Relaxed crystal structures

CoTi2O5 (Cmcm), relaxed in HSE06:
{"group": "Cmcm", "cell": {"a": 3.704, "b": 9.713, "c": 10.092}, "sites": [["Co", "4c", 0, 0.1908, 0.25], ["Ti", "8f", 0, 0.1333, 0.5673], ["O", "4c", 0, 0.7874, 0.25], ["O", "8f", 0, 0.0461, 0.111], ["O", "8f", 0, 0.3141, 0.0595]]}

MgMnTi2O6 (R-3), relaxed in r2SCAN+U:
{"group": "R-3", "cell": {"a": 5.101, "c": 28.196}, "sites": [["Mg", "6c", 0, 0, 0.1776], ["Mn", "6c", 0, 0, 0.3206], ["Ti", "6c", 0, 0, 0.0748], ["Ti", "6c", 0, 0, 0.4287], ["O", "18f", 0.9828, 0.6286, 0.2092], ["O", "18f", 0.9835, 0.6217, 0.7122]]}
